Relaxed structures: Fd-3m Gd2Ti2O7(110) on Fm-3m PbS(110)

1 cell of Gd2Ti2O7(110) on 3 of PbS(110), with [1-10] along [1-1-2]; the film is strained by +1.6% and +1.6% in the plane and −1.0% along its normal. The learned potential PET-MAD placed the film on the substrate, for up to three pairs of terminations. DFT then relaxed up to 6 Å on each side of the interface, with the rest of the substrate held and the rest of the film rigid, and the same atoms of each slab alone.

The strained slab of Fd-3m Gd2Ti2O7(110) alone (24 Gd, 84 O and 24 Ti atoms), relaxed in r2SCAN+rVV10:
132
Lattice="4.2033 5.9444 0 -8.4066 5.9444 0 0 0 34.56" pbc="T T F"
O -6.3 7.95 6.476
O -3.899 11.437 6.456
Ti -6.422 6.122 6.824
Gd -3.949 8.766 6.784
O -4.286 6.428 7.028
O -1.831 9.988 7.046
O -0.871 2.21 8.375
Gd 1.17 2.971 8.446
O 0.987 5.353 8.364
Gd 3.295 5.977 8.437
O -2.603 7.88 8.368
O -5.029 9.611 8.411
O -3.656 4.157 8.515
O -6.88 6.45 8.544
Ti -3.32 6.044 8.566
Ti -1.133 9.18 8.562
O -1.766 5.516 9.652
O -0.113 7.893 9.696
Gd -2.135 3.103 9.888
Ti 0.163 5.928 9.906
O -4.346 6.541 9.98
O -1.924 9.975 9.987
Ti -6.355 6.084 10.383
Gd -4.226 9.046 10.351
O 0.256 4.052 10.532
O 1.96 6.472 10.536
O -6.452 7.966 10.548
O -3.961 11.491 10.552
O -3.078 3.751 11.891
O -0.553 1.978 12.032
Ti 1.041 3.097 11.998
O 2.811 4.052 11.987
O -5.591 5.564 11.989
Gd -3.03 5.976 12.021
Ti 3.138 6.087 11.995
O -0.618 6.461 11.965
O -3.054 8.194 12.011
Gd -0.923 8.804 11.968
O 0.233 4.071 13.415
O 1.934 6.483 13.419
O -6.475 7.964 13.417
O -3.969 11.494 13.416
Gd -2.071 3.044 13.746
Ti -6.274 6.019 13.745
Ti 0.033 6.016 13.748
Gd -4.173 8.99 13.745
O -1.867 5.55 14.076
O -4.372 6.486 14.075
O -0.169 7.962 14.078
O -1.868 10.015 14.076
O -1.003 2.292 15.518
Gd 1.082 3.043 15.519
O -3.498 4.052 15.517
O 0.695 5.536 15.518
Ti -3.121 6.019 15.518
Gd 3.186 6.016 15.519
O -6.937 6.497 15.519
O -2.747 7.985 15.52
Ti -1.02 8.992 15.518
O -5.238 9.744 15.519
O -1.868 5.55 16.961
O -4.371 6.483 16.964
O -0.17 7.964 16.962
O -1.868 10.015 16.96
Gd -2.071 3.046 17.29
Ti -6.272 6.016 17.293
Ti 0.031 6.019 17.29
Gd -4.173 8.989 17.291
O 0.234 4.07 17.621
O 1.933 6.486 17.619
O -6.474 7.962 17.623
O -3.969 11.495 17.621
O -0.645 2.04 19.065
Ti 1.081 3.047 19.063
O -3.137 3.8 19.064
O 2.807 4.052 19.062
O -5.609 5.536 19.063
Gd -3.12 6.016 19.064
Ti 3.184 6.019 19.063
O -0.632 6.497 19.064
O -3.105 8.236 19.063
Gd -1.02 8.988 19.064
O 0.233 4.071 20.505
O 1.934 6.483 20.509
O -6.475 7.964 20.507
O -3.969 11.494 20.506
Gd -2.071 3.044 20.836
Ti -6.274 6.019 20.834
Ti 0.033 6.016 20.838
Gd -4.173 8.99 20.835
O -1.867 5.55 21.166
O -4.372 6.486 21.164
O -0.169 7.962 21.168
O -1.868 10.015 21.166
O -0.945 2.254 22.54
O -2.667 7.933 22.53
Gd 1.16 2.931 22.556
O -3.471 4.022 22.573
O 0.718 5.519 22.584
Gd 3.371 5.988 22.585
Ti -3.151 6.128 22.578
O -6.939 6.499 22.615
Ti -1.032 9.063 22.577
O -5.179 9.704 22.676
O -1.851 5.536 23.999
O -4.345 6.439 24.036
O -0.147 7.946 24.003
O -1.827 10 24.036
Gd -2.137 3.092 24.174
Ti -0.043 6.07 24.164
O 0.178 4.006 24.582
O 1.975 6.556 24.577
Ti -6.142 5.927 24.687
Gd -4.27 9.064 24.703
O -6.38 7.886 24.931
O -3.875 11.454 24.901
Ti 0.981 3.23 26.013
Ti 2.968 6.069 26.015
O -0.584 6.447 26.006
O -2.95 3.659 26.074
O 2.657 4.173 26.089
Gd -3.021 5.968 26.082
O -2.962 8.128 26.109
Gd -0.944 8.9 26.091
O -0.47 1.919 26.242
O -5.323 5.342 26.215
O 0.275 4.041 27.534
O 1.959 6.463 27.524
Gd -1.843 2.928 27.707
Ti -0.138 6.138 27.715
O -1.84 5.415 28.044
O -0.073 7.962 28.057
